Relaxed structures: R3m MoS2(0001) on P-4m2 InGaP2(112) [zincblende (110)]

10 cells of MoS2(0001) on 2 of InGaP2(112), with [10-10] along [1-10]; the film is strained by +2.4% and +1.0% in the plane and −0.6% along its normal. The learned potential PET-MAD placed the film on the substrate, for up to three pairs of terminations. DFT then relaxed up to 6 Å on each side of the interface, with the rest of the substrate held and the rest of the film rigid, and the same atoms of each slab alone.

The strained slab of R3m MoS2(0001) alone (40 Mo and 80 S atoms), relaxed in r2SCAN+rVV10:
120
Lattice="5.6352 0 0 0 16.0437 0 0 0 34.56" pbc="T T F"
S 5.499 1.6 6.538
S 2.681 3.204 6.537
S 5.499 4.809 6.537
S 2.681 6.413 6.537
S 5.499 8.017 6.537
S 2.681 9.62 6.537
S 5.498 11.225 6.537
S 2.681 12.829 6.538
S 5.498 14.434 6.538
S 2.681 16.039 6.538
Mo 3.624 1.6 8.075
Mo 0.807 3.204 8.075
Mo 3.624 4.809 8.075
Mo 0.807 6.413 8.075
Mo 3.625 8.017 8.075
Mo 0.807 9.621 8.075
Mo 3.624 11.225 8.075
Mo 0.806 12.83 8.075
Mo 3.623 14.434 8.075
Mo 0.806 16.039 8.075
S 5.499 1.6 9.611
S 2.681 3.205 9.611
S 5.499 4.809 9.611
S 2.681 6.413 9.611
S 5.499 8.017 9.611
S 2.681 9.62 9.611
S 5.499 11.225 9.611
S 2.681 12.829 9.611
S 5.498 14.434 9.61
S 2.681 16.039 9.61
S 4.556 -0.001 12.658
S 1.738 1.603 12.658
S 4.556 3.207 12.658
S 1.738 4.812 12.658
S 4.556 6.416 12.658
S 1.738 8.021 12.658
S 4.556 9.625 12.658
S 1.738 11.229 12.658
S 4.556 12.834 12.658
S 1.738 14.438 12.658
Mo 5.498 1.602 14.2
Mo 2.68 3.206 14.2
Mo 5.498 4.811 14.2
Mo 2.68 6.415 14.2
Mo 5.498 8.019 14.2
Mo 2.68 9.624 14.2
Mo 5.498 11.228 14.2
Mo 2.68 12.832 14.2
Mo 5.498 14.437 14.2
Mo 2.68 16.041 14.2
S 1.738 1.601 15.741
S 4.555 3.205 15.741
S 1.738 4.81 15.741
S 4.555 6.414 15.741
S 1.738 8.019 15.741
S 4.555 9.623 15.741
S 1.738 11.227 15.741
S 4.555 12.832 15.741
S 1.738 14.436 15.741
S 4.555 16.041 15.741
S 0.799 -0.001 18.826
S 3.617 1.603 18.826
S 0.799 3.207 18.826
S 3.617 4.812 18.826
S 0.799 6.416 18.826
S 3.617 8.021 18.826
S 0.799 9.625 18.826
S 3.617 11.229 18.826
S 0.799 12.834 18.826
S 3.617 14.438 18.826
Mo 1.741 1.602 20.367
Mo 4.559 3.206 20.367
Mo 1.741 4.811 20.367
Mo 4.559 6.415 20.367
Mo 1.741 8.019 20.367
Mo 4.559 9.624 20.367
Mo 1.741 11.228 20.367
Mo 4.559 12.832 20.367
Mo 1.741 14.437 20.367
Mo 4.559 16.041 20.367
S 3.616 1.601 21.909
S 0.799 3.205 21.909
S 3.616 4.81 21.909
S 0.799 6.414 21.909
S 3.616 8.019 21.909
S 0.799 9.623 21.909
S 3.616 11.227 21.909
S 0.799 12.832 21.909
S 3.616 14.436 21.909
S 0.799 16.041 21.909
S 2.675 0.001 24.937
S 5.492 1.605 24.937
S 2.675 3.209 24.937
S 5.492 4.814 24.937
S 2.675 6.418 24.937
S 5.492 8.023 24.937
S 2.675 9.627 24.937
S 5.492 11.231 24.937
S 2.675 12.836 24.937
S 5.492 14.44 24.937
Mo 3.617 1.602 26.477
Mo 0.799 3.207 26.477
Mo 3.617 4.811 26.477
Mo 0.799 6.415 26.477
Mo 3.617 8.02 26.477
Mo 0.799 9.624 26.477
Mo 3.617 11.229 26.477
Mo 0.799 12.833 26.477
Mo 3.617 14.437 26.477
Mo 0.799 16.042 26.477
S 5.492 1.603 28.018
S 2.674 3.207 28.018
S 5.492 4.811 28.018
S 2.674 6.416 28.018
S 5.492 8.02 28.018
S 2.674 9.624 28.018
S 5.492 11.229 28.018
S 2.674 12.833 28.018
S 5.492 14.438 28.018
S 2.674 16.042 28.018
